Relaxed structures: Ia-3 La2O3(110) on P-4m2 InGaSb2(100) [zincblende (110)]

2 cells of La2O3(110) on 6 of InGaSb2(100), with [001] along [021]; the film is strained by −2.4% and −4.0% in the plane and +3.5% along its normal. The learned potential PET-MAD placed the film on the substrate, for up to three pairs of terminations. DFT then relaxed up to 6 Å on each side of the interface, with the rest of the substrate held and the rest of the film rigid, and the same atoms of each slab alone.

The interface (30 Ga, 30 In, 80 La, 120 O and 60 Sb atoms), relaxed in r2SCAN+rVV10:
320
Lattice="8.8893 6.3882 0 -8.8893 12.7764 0 0 0 56" pbc="T T F"
Sb -0.003 1.559 6.993
Sb -4.447 7.947 6.993
Sb -0.003 7.947 6.993
Sb 4.442 7.947 6.993
Sb -4.447 14.336 6.993
Sb -0.003 14.336 6.993
Ga 2.219 2.757 7.853
Ga -2.225 9.146 7.853
Ga 2.219 9.146 7.853
Ga 6.664 9.146 7.853
Ga -2.225 15.534 7.853
Ga 2.219 15.534 7.853
In 0.003 0.08 9.425
In -4.442 6.468 9.425
In 0.003 6.468 9.425
In 4.447 6.468 9.425
In -4.442 12.856 9.425
In 0.003 12.856 9.425
Sb -2.223 4.736 9.586
Sb 2.222 4.736 9.586
Sb -6.668 11.124 9.586
Sb -2.223 11.124 9.586
Sb 2.222 11.124 9.586
Sb -2.223 17.512 9.586
Sb 0 1.708 11.753
Ga -2.222 3.194 11.753
Ga 2.222 3.194 11.753
Sb -4.445 8.096 11.753
Sb 0 8.096 11.753
Sb 4.445 8.096 11.753
Ga -6.667 9.582 11.753
Ga -2.222 9.582 11.753
Ga 2.222 9.582 11.753
Sb -4.445 14.484 11.753
Sb 0 14.484 11.753
Ga -2.222 15.971 11.753
In 0 0 13.976
Sb -2.222 4.681 13.976
Sb 2.222 4.681 13.976
In -4.445 6.388 13.976
In 0 6.388 13.976
In 4.445 6.388 13.976
Sb -6.667 11.069 13.976
Sb -2.222 11.069 13.976
Sb 2.222 11.069 13.976
In -4.445 12.776 13.976
In 0 12.776 13.976
Sb -2.222 17.457 13.976
Sb 0 1.708 16.198
Ga -2.222 3.194 16.198
Ga 2.222 3.194 16.198
Sb -4.445 8.096 16.198
Sb 0 8.096 16.198
Sb 4.445 8.096 16.198
Ga -6.667 9.582 16.198
Ga -2.222 9.582 16.198
Ga 2.222 9.582 16.198
Sb -4.445 14.484 16.198
Sb 0 14.484 16.198
Ga -2.222 15.971 16.198
In 0 0 18.42
Sb -2.222 4.681 18.42
Sb 2.222 4.681 18.42
In -4.445 6.388 18.42
In 0 6.388 18.42
In 4.445 6.388 18.42
Sb -6.667 11.069 18.42
Sb -2.222 11.069 18.42
Sb 2.222 11.069 18.42
In -4.445 12.776 18.42
In 0 12.776 18.42
Sb -2.222 17.457 18.42
Sb 0 1.708 20.643
Ga -2.222 3.194 20.643
Ga 2.222 3.194 20.643
Sb -4.445 8.096 20.643
Sb 0 8.096 20.643
Sb 4.445 8.096 20.643
Ga -6.667 9.582 20.643
Ga -2.222 9.582 20.643
Ga 2.222 9.582 20.643
Sb -4.445 14.484 20.643
Sb 0 14.484 20.643
Ga -2.222 15.971 20.643
Sb 2.218 4.739 22.81
Sb -2.203 11.089 22.83
In -4.455 12.757 22.838
Sb -2.233 17.509 22.771
Sb -2.268 4.644 22.887
In -4.447 6.415 22.9
In -0.057 6.377 22.862
Sb -6.668 11.039 22.873
Sb 2.243 11.046 22.864
In -8.872 12.776 22.858
In 0.038 12.793 22.919
In 4.44 6.46 22.961
Ga -2.117 16.028 24.936
Sb -0.036 1.784 25.047
Ga 2.189 3.263 25.002
Sb -4.425 14.632 24.958
Sb -0.015 8.166 25.066
Ga 2.3 9.54 25.069
Ga -2.226 9.692 25.089
Ga 2.212 15.97 25.123
Sb -4.421 8.132 25.168
Ga 6.579 9.596 25.161
Sb 0.026 14.443 25.2
Sb 4.448 7.963 25.359
In -4.472 12.449 26.596
In -0.074 5.974 26.73
In -0.045 18.748 26.708
In 4.46 12.335 26.92
Sb -2.163 17.082 27.324
Sb 2.12 4.405 27.378
Sb 2.163 10.805 27.373
Sb -6.676 10.935 27.439
Sb -2.214 11.018 27.374
Sb -2.219 4.419 27.546
In 4.407 5.963 27.547
In 0.026 12.746 27.506
O 0.406 13.547 29.401
O 4.366 6.523 29.593
La 4.462 8.925 29.999
O -2.317 6.665 30.091
La -4.49 11.855 30.146
O -4.652 9.529 30.249
O -2.215 16.378 30.226
La 2.091 2.491 30.336
La -2.309 8.963 30.258
La 6.727 5.912 30.374
La 2.154 12.254 30.424
O -4.753 14.144 30.446
La -0.101 15.706 30.43
O 0.251 3.743 30.461
La -0.176 6.001 30.543
O 4.092 11.102 30.524
O -0.069 8.411 30.644
O 0.048 18.114 30.576
O 6.389 8.246 30.834
O -2.425 11.366 30.813
La -3.485 15.508 31.913
O 3.136 3.676 32.049
La -3.486 5.99 32.032
O 3.467 8.441 32.067
O 1.017 11.231 32.104
O 1.07 1.58 32.201
La 3.551 6.028 32.214
O 3.072 13.26 32.245
La -0.949 2.832 32.315
O -5.433 11.651 32.26
O -1.286 14.61 32.296
O 5.794 5.195 32.416
La -5.35 9.196 32.395
La -1.055 12.317 32.364
O 1.199 16.002 32.418
O -1.352 5.15 32.469
O 1.273 6.416 32.454
O -3.059 8.308 32.492
La 1.116 8.838 32.542
La -7.753 12.038 32.629
La 2.344 2.529 34.11
O 6.619 8.216 34.142
O -2.259 11.43 34.134
O 4.666 11.393 34.183
La 2.302 12.055 34.175
O -4.162 14.637 34.155
La -0.04 5.818 34.408
O -0.305 8.181 34.362
La 4.398 8.995 34.351
La -4.506 12.219 34.423
O 0.185 13.024 34.447
La -0.097 15.38 34.371
O -0.346 17.733 34.367
O 0.229 3.455 34.453
O 4.032 6.554 34.529
La 6.435 5.927 34.658
La -2.425 9.113 34.675
O -4.783 9.83 34.681
O 2.163 9.779 34.691
O -6.734 13.035 34.732
La -1.259 2.751 36.212
La -1.259 12.334 36.212
O 2.926 3.321 36.337
O 1.243 6.524 36.333
O 2.926 12.903 36.337
O 1.243 16.106 36.333
O -1.371 5.2 36.363
O -1.37 14.782 36.363
La -3.678 5.595 36.468
La 0.85 8.833 36.48
La -8.04 12.027 36.48
La -3.678 15.177 36.468
O 5.634 4.729 36.583
O 7.717 6.828 36.629
O -3.255 7.923 36.583
O 5.3 9.517 36.602
O -1.172 10.022 36.629
O -3.589 12.711 36.602
La 3.369 5.649 36.736
La -5.52 8.843 36.736
O -0.195 3.154 38.338
La -0.028 5.634 38.292
O 2.127 9.814 38.255
O -0.195 12.736 38.338
O -6.762 13.008 38.255
La -0.028 15.216 38.292
La 2.156 2.61 38.547
La 6.604 5.807 38.55
O 4.476 6.851 38.476
La -2.285 9.001 38.55
O -4.413 10.045 38.476
La 2.156 12.192 38.547
O -0.16 7.952 38.625
O -0.16 17.534 38.625
O 2.185 4.988 38.844
La 4.339 9.169 38.808
O 4.503 11.651 38.759
La -4.55 12.363 38.808
O 2.185 14.57 38.844
O -4.386 14.845 38.759
La 0.948 9.156 40.363
La -7.941 12.35 40.363
O 5.486 4.781 40.468
O -0.986 5.282 40.5
O 7.568 6.881 40.517
O -3.404 7.975 40.468
O -1.322 10.075 40.517
O -0.986 14.865 40.5
La -0.897 2.82 40.63
La 3.464 5.965 40.618
La -5.425 9.159 40.618
La -0.897 12.402 40.63
O 5.681 9.603 40.735
O -3.208 12.797 40.735
O 1.385 1.904 40.763
O 3.069 8.276 40.763
O -5.82 11.471 40.763
O 1.385 11.487 40.763
La -3.318 5.663 40.887
La -3.318 15.246 40.887
O 2.171 5.026 42.401
La 6.739 5.69 42.43
La -2.15 8.885 42.43
O 2.171 14.609 42.401
O 0.229 8.212 42.473
O 0.229 17.795 42.473
O 4.124 11.358 42.648
O -4.765 14.552 42.648
La -0.066 5.804 42.7
La 4.379 8.996 42.699
La -4.51 12.19 42.699
La -0.066 15.386 42.7
O 4.634 6.634 42.75
O -4.255 9.828 42.75
O -0.361 3.398 42.922
O -0.361 12.981 42.922
La 2.021 2.727 42.967
O -2.304 6.583 42.997
La 2.021 12.309 42.967
O -2.304 16.165 42.997
La 3.164 5.93 44.509
La -5.725 9.124 44.509
O 7.375 6.543 44.601
O 3.058 8.388 44.626
O -1.514 9.738 44.601
O 5.692 9.73 44.61
O -5.831 11.582 44.626
O -3.197 12.924 44.61
La 0.769 8.783 44.749
La -8.121 11.977 44.749
La -3.596 5.657 44.767
La -3.596 15.239 44.767
O 1.174 1.525 44.853
O 3.263 3.621 44.925
O 0.826 6.29 44.918
O 1.174 11.107 44.853
O 3.263 13.204 44.925
O 0.826 15.872 44.918
La -1.064 2.462 44.984
La -1.064 12.044 44.984
La 4.399 8.863 46.548
La -4.49 12.057 46.548
O 4.239 6.381 46.608
O -2.337 6.64 46.576
O -4.65 9.575 46.608
O -2.337 16.222 46.576
O -0.014 3.594 46.829
La 6.606 5.814 46.804
La -2.283 9.008 46.804
O -0.014 13.176 46.829
La 2.168 2.572 46.898
O 4.325 11.173 46.902
La 2.168 12.154 46.898
O -4.564 14.367 46.902
O 0.095 8.459 47.051
O 0.095 18.041 47.051
La -0.101 5.944 47.171
O 6.609 8.2 47.153
O -2.281 11.394 47.153
La -0.101 15.526 47.171
O 3.208 3.837 48.498
O 3.208 13.419 48.498
La -3.494 6.093 48.583
O 3.364 8.54 48.649
O -5.525 11.734 48.649
La -3.494 15.675 48.583
O 0.856 1.503 48.728
O 0.856 11.086 48.728
La -1.03 2.752 48.777
La 3.579 6.046 48.825
La -5.311 9.24 48.825
La -1.03 12.334 48.777
O -1.554 4.887 48.931
O 5.844 5.187 48.923
O 1.274 6.527 48.911
O -3.046 8.381 48.923
O -1.554 14.47 48.931
O 1.274 16.109 48.911
La 1.195 8.824 49.057
La -7.694 12.018 49.057

The strained slab of Ia-3 La2O3(110) alone (80 La and 120 O atoms), relaxed in r2SCAN+rVV10:
200
Lattice="8.8893 6.3882 0 -8.8893 12.7764 0 0 0 32" pbc="T T F"
O 4.249 6.367 6.547
O -2.257 6.688 6.49
La 4.411 8.683 6.54
O -4.641 9.561 6.547
La -4.478 11.877 6.54
O -2.257 16.27 6.49
O 0.28 3.787 6.707
La 6.609 5.768 6.734
La -2.281 8.961 6.734
O 0.28 13.369 6.707
La 2.102 2.529 6.795
O 4.102 10.952 6.8
La 2.104 12.114 6.795
O -4.787 14.147 6.797
La -0.138 6.031 6.971
O 0.003 8.479 7.011
La -0.138 15.613 6.971
O 0.004 18.062 7.011
O 6.467 8.189 7.122
O -2.422 11.383 7.121
La -3.505 5.902 8.331
La -3.505 15.484 8.329
O 3.112 3.607 8.534
O 3.113 13.191 8.536
O 1.059 1.588 8.574
O 3.485 8.429 8.614
O 1.061 11.171 8.572
O -5.404 11.624 8.614
La -0.968 2.804 8.678
La 3.533 5.957 8.741
La -5.356 9.152 8.742
La -0.968 12.386 8.677
O -1.351 5.113 8.827
O 5.833 5.086 8.846
O -3.056 8.28 8.846
O -1.351 14.695 8.827
O 1.232 6.415 8.896
O 1.232 15.996 8.896
La 1.129 8.826 9.017
La -7.76 12.02 9.017
O 6.64 8.217 10.512
O -2.248 11.411 10.511
La 2.326 2.483 10.557
O 4.698 11.405 10.567
La 2.326 12.065 10.557
O -4.191 14.6 10.567
O 0.207 3.44 10.843
La -0.087 5.798 10.819
O -0.316 8.165 10.786
La 4.409 8.992 10.809
La -4.48 12.187 10.808
O 0.207 13.022 10.842
La -0.087 15.38 10.819
O -0.316 17.747 10.786
O 4.096 6.579 11.034
O -4.793 9.774 11.035
La 6.461 5.919 11.07
La -2.428 9.114 11.07
O 2.166 9.798 11.126
O -6.723 12.992 11.126
La -1.251 2.739 12.619
La -1.251 12.322 12.619
O 2.935 3.309 12.744
O 1.252 6.512 12.74
O 2.935 12.891 12.744
O 1.252 16.094 12.74
O -1.362 5.188 12.77
O -1.362 14.77 12.77
La -3.67 5.583 12.875
La 0.858 8.821 12.887
La -8.031 12.015 12.887
La -3.67 15.165 12.875
O 5.643 4.717 12.99
O 7.725 6.816 13.036
O -3.246 7.911 12.99
O 5.309 9.505 13.009
O -1.164 10.01 13.036
O -3.58 12.699 13.009
La 3.377 5.637 13.143
La -5.512 8.832 13.143
O -0.186 3.142 14.745
La -0.019 5.622 14.699
O 2.136 9.802 14.662
O -0.186 12.724 14.745
O -6.753 12.996 14.662
La -0.019 15.204 14.699
O 4.485 6.839 14.883
O -4.404 10.033 14.883
La 2.165 2.598 14.954
La 6.613 5.795 14.957
O -0.151 7.94 15.032
La -2.277 8.99 14.957
La 2.165 12.181 14.954
O -0.151 17.522 15.032
La 4.348 9.157 15.215
O 4.511 11.639 15.166
La -4.541 12.351 15.215
O -4.378 14.834 15.166
O 2.193 4.976 15.251
O 2.193 14.558 15.251
La 0.957 9.144 16.77
La -7.933 12.338 16.77
O 5.494 4.769 16.875
O -0.978 5.27 16.907
O 7.576 6.869 16.924
O -3.395 7.964 16.875
O -1.313 10.063 16.924
O -0.978 14.853 16.907
La -0.889 2.808 17.037
La 3.473 5.953 17.025
La -5.417 9.147 17.025
La -0.889 12.39 17.037
O 5.689 9.591 17.142
O -3.2 12.785 17.142
O 1.394 1.892 17.171
O 3.077 8.264 17.17
O -5.812 11.459 17.17
O 1.394 11.475 17.171
La -3.31 5.651 17.294
La -3.31 15.234 17.294
O 2.179 5.014 18.808
La 6.747 5.678 18.837
La -2.142 8.873 18.837
O 2.179 14.597 18.808
O 0.237 8.2 18.88
O 0.237 17.783 18.88
La -0.058 5.792 19.107
La 4.388 8.984 19.106
O 4.132 11.346 19.056
La -4.502 12.178 19.106
O -4.757 14.54 19.056
La -0.058 15.374 19.107
O 4.642 6.622 19.157
O -4.247 9.816 19.157
O -0.352 3.387 19.329
O -0.352 12.969 19.329
La 2.03 2.715 19.374
O -2.295 6.571 19.404
La 2.03 12.297 19.374
O -2.295 16.153 19.404
La 3.173 5.918 20.916
La -5.716 9.112 20.916
O 7.383 6.532 21.009
O 3.067 8.376 21.033
O -1.506 9.726 21.009
O 5.701 9.718 21.017
O -5.823 11.57 21.033
O -3.188 12.912 21.017
La -3.587 5.645 21.174
La 0.777 8.771 21.157
La -8.112 11.965 21.157
La -3.587 15.228 21.174
O 1.182 1.513 21.26
O 3.272 3.609 21.332
O 0.835 6.278 21.325
O 1.182 11.095 21.26
O 3.272 13.192 21.332
O 0.835 15.86 21.325
La -1.056 2.45 21.391
La -1.056 12.032 21.391
O 4.248 6.369 23.015
O -2.329 6.628 22.983
La 4.408 8.851 22.956
O -4.641 9.563 23.015
La -4.482 12.045 22.956
O -2.329 16.21 22.983
O -0.005 3.582 23.236
La 6.614 5.802 23.211
La -2.275 8.996 23.211
O -0.005 13.164 23.236
La 2.177 2.56 23.305
O 4.333 11.161 23.309
La 2.177 12.142 23.305
O -4.556 14.355 23.309
O 0.103 8.447 23.458
O 0.103 18.03 23.458
La -0.093 5.932 23.578
O 6.617 8.188 23.559
O -2.272 11.383 23.559
La -0.093 15.514 23.578
O 3.216 3.825 24.905
O 3.216 13.407 24.905
La -3.486 6.081 24.99
La -3.486 15.663 24.99
O 0.864 1.492 25.135
O 3.373 8.528 25.056
O 0.864 11.074 25.135
O -5.516 11.722 25.056
La -1.021 2.74 25.184
La 3.587 6.034 25.233
La -5.302 9.228 25.233
La -1.021 12.322 25.184
O -1.546 4.875 25.338
O 5.852 5.175 25.33
O 1.283 6.515 25.318
O -3.037 8.369 25.33
O -1.546 14.458 25.338
O 1.283 16.098 25.318
La 1.204 8.812 25.464
La -7.686 12.006 25.464

The interface (30 Ga, 30 In, 80 La, 120 O and 60 Sb atoms), relaxed in r2SCAN+rVV10:
320
Lattice="8.8893 6.3882 0 -8.8893 12.7764 0 0 0 56" pbc="T T F"
Sb -0.003 1.559 7.006
Sb -4.447 7.947 7.006
Sb -0.003 7.947 7.006
Sb 4.442 7.947 7.006
Sb -4.447 14.336 7.006
Sb -0.003 14.336 7.006
Ga 2.219 2.757 7.867
Ga -2.225 9.146 7.867
Ga 2.219 9.146 7.867
Ga 6.664 9.146 7.867
Ga -2.225 15.534 7.867
Ga 2.219 15.534 7.867
In 0.003 0.08 9.439
In -4.442 6.468 9.439
In 0.003 6.468 9.439
In 4.447 6.468 9.439
In -4.442 12.856 9.439
In 0.003 12.856 9.439
Sb -2.223 4.736 9.599
Sb 2.222 4.736 9.599
Sb -6.668 11.124 9.599
Sb -2.223 11.124 9.599
Sb 2.222 11.124 9.599
Sb -2.223 17.512 9.599
Sb 0 1.708 11.767
Ga -2.222 3.194 11.767
Ga 2.222 3.194 11.767
Sb -4.445 8.096 11.767
Sb 0 8.096 11.767
Sb 4.445 8.096 11.767
Ga -6.667 9.582 11.767
Ga -2.222 9.582 11.767
Ga 2.222 9.582 11.767
Sb -4.445 14.484 11.767
Sb 0 14.484 11.767
Ga -2.222 15.971 11.767
In 0 0 13.989
Sb -2.222 4.681 13.989
Sb 2.222 4.681 13.989
In -4.445 6.388 13.989
In 0 6.388 13.989
In 4.445 6.388 13.989
Sb -6.667 11.069 13.989
Sb -2.222 11.069 13.989
Sb 2.222 11.069 13.989
In -4.445 12.776 13.989
In 0 12.776 13.989
Sb -2.222 17.457 13.989
Sb 0 1.708 16.212
Ga -2.222 3.194 16.212
Ga 2.222 3.194 16.212
Sb -4.445 8.096 16.212
Sb 0 8.096 16.212
Sb 4.445 8.096 16.212
Ga -6.667 9.582 16.212
Ga -2.222 9.582 16.212
Ga 2.222 9.582 16.212
Sb -4.445 14.484 16.212
Sb 0 14.484 16.212
Ga -2.222 15.971 16.212
In 0 0 18.434
Sb -2.222 4.681 18.434
Sb 2.222 4.681 18.434
In -4.445 6.388 18.434
In 0 6.388 18.434
In 4.445 6.388 18.434
Sb -6.667 11.069 18.434
Sb -2.222 11.069 18.434
Sb 2.222 11.069 18.434
In -4.445 12.776 18.434
In 0 12.776 18.434
Sb -2.222 17.457 18.434
Sb 0 1.708 20.656
Ga -2.222 3.194 20.656
Ga 2.222 3.194 20.656
Sb -4.445 8.096 20.656
Sb 0 8.096 20.656
Sb 4.445 8.096 20.656
Ga -6.667 9.582 20.656
Ga -2.222 9.582 20.656
Ga 2.222 9.582 20.656
Sb -4.445 14.484 20.656
Sb 0 14.484 20.656
Ga -2.222 15.971 20.656
Sb -2.222 4.71 22.817
Sb -6.654 11.086 22.831
Sb 2.229 11.106 22.84
Sb -2.223 17.5 22.835
In 0.012 0.042 22.948
Sb 2.229 4.645 22.898
In 0.026 6.381 22.872
In 4.421 6.399 22.878
Sb -2.261 11.033 22.889
In -0.042 12.75 22.856
In -4.438 12.811 22.913
In -4.432 6.439 22.962
Sb 4.474 8.231 25.049
Ga -6.549 9.545 24.981
Sb -0.011 14.618 24.991
Ga -2.136 3.307 25.052
Sb -0.005 8.143 25.087
Ga -2.272 9.566 25.132
Ga 2.208 9.654 25.061
Ga -2.246 16.101 25.085
Sb -0.002 1.68 25.242
Ga 2.203 3.182 25.151
Sb -4.42 14.515 25.182
Sb -4.415 7.967 25.339
In -0.15 12.425 26.608
In 4.438 6.042 26.704
In -0.05 5.959 26.784
In -4.405 12.281 26.88
Sb -6.715 10.763 27.274
Sb 2.108 10.98 27.354
Sb -2.224 17.332 27.422
Sb -2.219 4.361 27.474
Sb 2.212 4.515 27.479
Sb -2.181 10.78 27.509
In 0.002 19.048 27.475
In 4.414 12.523 27.664
O 0.403 0.708 29.356
O -4.541 6.738 29.694
La 2.424 8.932 30.097
La -0.019 2.862 30.24
La -4.718 9.216 30.23
O -4.354 11.504 30.179
La -6.458 12.384 30.159
O 4.343 3.352 30.347
La 4.229 5.762 30.319
O 4.597 8.108 30.31
O -1.884 13.502 30.265
O -1.783 4.139 30.444
La -0.109 12.172 30.35
O 1.983 6.799 30.531
La -2.289 15.769 30.544
La -2.212 6.396 30.57
O 6.427 5.375 30.713
O 0.482 9.998 30.69
O -2.611 8.702 30.796
O -6.896 10.345 30.791
La 5.61 9.378 31.928
O 1.187 13.21 31.926
O 1.235 3.623 31.999
O 3.242 10.038 32.039
La -3.337 12.575 32.001
O -1.086 1.934 32.132
O -5.837 13.3 32.143
La 3.405 12.448 32.199
La 7.866 5.954 32.323
O -0.761 6.905 32.31
O -0.787 16.401 32.316
La 3.481 2.903 32.432
La -0.999 9.259 32.373
O -1.228 11.642 32.383
O -3.261 5.447 32.488
O -5.2 8.446 32.469
O 3.71 5.311 32.598
La 1.339 5.936 32.623
La 1.334 15.507 32.635
O -3.202 14.83 32.659
La 0.171 2.675 34.108
O 6.594 5.343 34.233
O 5.004 8.586 34.216
O -3.99 11.72 34.241
La 0.227 12.282 34.158
O 0.297 0.26 34.294
O -2.307 8.508 34.324
La 2.677 9.48 34.343
O 0.365 9.885 34.344
La -1.945 6.21 34.403
O 2.594 11.963 34.422
La -6.279 12.634 34.419
La -1.911 15.782 34.422
O 2.211 7.164 34.529
O -6.699 10.313 34.544
O 2.442 2.34 34.594
O 0.067 5.004 34.556
La -4.434 9.396 34.633
O 0.093 14.579 34.6
La 4.465 6.258 34.657
O -3.19 5.232 36.182
La 7.854 6.218 36.219
La -1.035 9.412 36.219
O -3.19 14.814 36.182
O -0.868 2.309 36.265
O -0.868 11.892 36.265
O 3.35 5.001 36.403
O -5.539 8.195 36.403
La 1.222 6.044 36.476
La 5.67 9.241 36.474
La -3.219 12.436 36.474
La 1.223 15.627 36.476
O -0.903 7.094 36.552
O -0.903 16.676 36.552
La 3.487 2.683 36.734
O 3.324 9.783 36.685
La 3.487 12.265 36.734
O -5.566 12.977 36.685
O 5.642 6.864 36.77
O -3.247 10.058 36.77
La -2.011 5.89 38.29
La -2.011 15.472 38.29
O -0.077 0.181 38.427
O 0.259 4.97 38.444
O 2.341 7.07 38.394
O -0.077 9.763 38.427
O -6.548 10.264 38.394
O 0.259 14.552 38.444
La 4.362 5.887 38.545
La -4.527 9.081 38.545
La -0.165 2.643 38.557
La -0.165 12.226 38.557
O 2.146 2.248 38.662
O -2.448 3.559 38.69
O 4.758 3.575 38.69
O -4.132 6.769 38.69
O 2.146 11.831 38.662
O -2.448 13.141 38.69
La 2.256 9.382 38.814
La -6.633 12.576 38.814
O 5.656 6.825 40.328
O -3.234 10.019 40.328
La 1.088 6.161 40.357
O -1.292 6.833 40.4
La 1.088 15.743 40.357
O -1.292 16.416 40.4
La 3.447 2.856 40.626
La 7.893 6.048 40.626
La -0.996 9.242 40.626
O 3.703 10.076 40.575
La 3.447 12.438 40.626
O -5.187 13.27 40.575
O 3.193 5.218 40.677
O -5.697 8.412 40.677
O -0.702 2.065 40.849
O -0.702 11.647 40.849
O 1.241 8.463 40.924
La 5.805 9.125 40.893
O -7.648 11.657 40.924
La -3.084 12.319 40.893
La 4.641 5.906 42.437
La -4.248 9.1 42.437
O 2.139 2.134 42.558
O 4.752 3.458 42.588
O 0.456 5.336 42.562
O -4.137 6.652 42.588
O 2.139 11.716 42.558
O 0.456 14.919 42.562
La -1.829 6.256 42.693
La 2.532 9.407 42.705
La -6.357 12.601 42.705
La -1.829 15.839 42.693
O -2.252 3.928 42.808
O 6.971 5.529 42.827
O -1.918 8.723 42.827
O -2.252 13.511 42.808
O 4.554 8.218 42.854
O -4.335 11.412 42.854
La 0.013 3.008 42.961
La 0.013 12.59 42.961
La 3.408 3.034 44.514
O 3.57 5.508 44.539
O 1.221 8.433 44.456
O -5.319 8.703 44.539
O -7.669 11.627 44.456
La 3.408 12.617 44.514
O -1.096 1.801 44.706
O -1.096 11.383 44.706
La 1.216 6.035 44.763
La 5.677 9.265 44.751
O 3.547 10.304 44.811
La -3.212 12.459 44.751
O -5.342 13.498 44.811
La 1.216 15.618 44.763
La 7.922 5.869 44.994
O -1.136 6.583 44.998
La -0.968 9.063 44.994
O -1.136 16.165 44.998
O 1.189 3.662 45.061
O 1.189 13.244 45.061
La 2.453 9.107 46.544
La -6.436 12.301 46.544
O 4.402 3.385 46.71
O -2.137 3.876 46.716
O -4.487 6.579 46.71
O 4.695 8.197 46.677
O -4.194 11.391 46.677
O -2.137 13.459 46.716
La 4.343 5.864 46.813
La -4.546 9.058 46.813
La -0.102 2.72 46.882
La -0.102 12.303 46.882
O 0.294 0.375 46.987
O 6.664 5.448 47.043
O 2.028 6.726 46.962
O -2.225 8.642 47.043
O -6.862 9.92 46.962
O 0.294 9.957 46.987
La -2.113 6.184 47.238
La -2.113 15.767 47.238
O 1.228 3.796 48.461
O 3.118 10.115 48.521
O -5.771 13.309 48.521
O 1.228 13.378 48.461
La 5.476 9.423 48.575
La -3.413 12.617 48.575
La 3.48 2.856 48.78
La 7.976 6.102 48.786
La -0.913 9.296 48.786
La 3.48 12.439 48.78
O -0.494 7.031 48.857
O 7.422 8.236 48.857
O -1.467 11.43 48.857
O -0.494 16.613 48.857
O -3.271 5.25 49.042
O 3.734 5.297 48.997
O -5.155 8.491 48.997
O -3.271 14.832 49.042
La 1.5 5.917 49.051
La 1.5 15.499 49.051
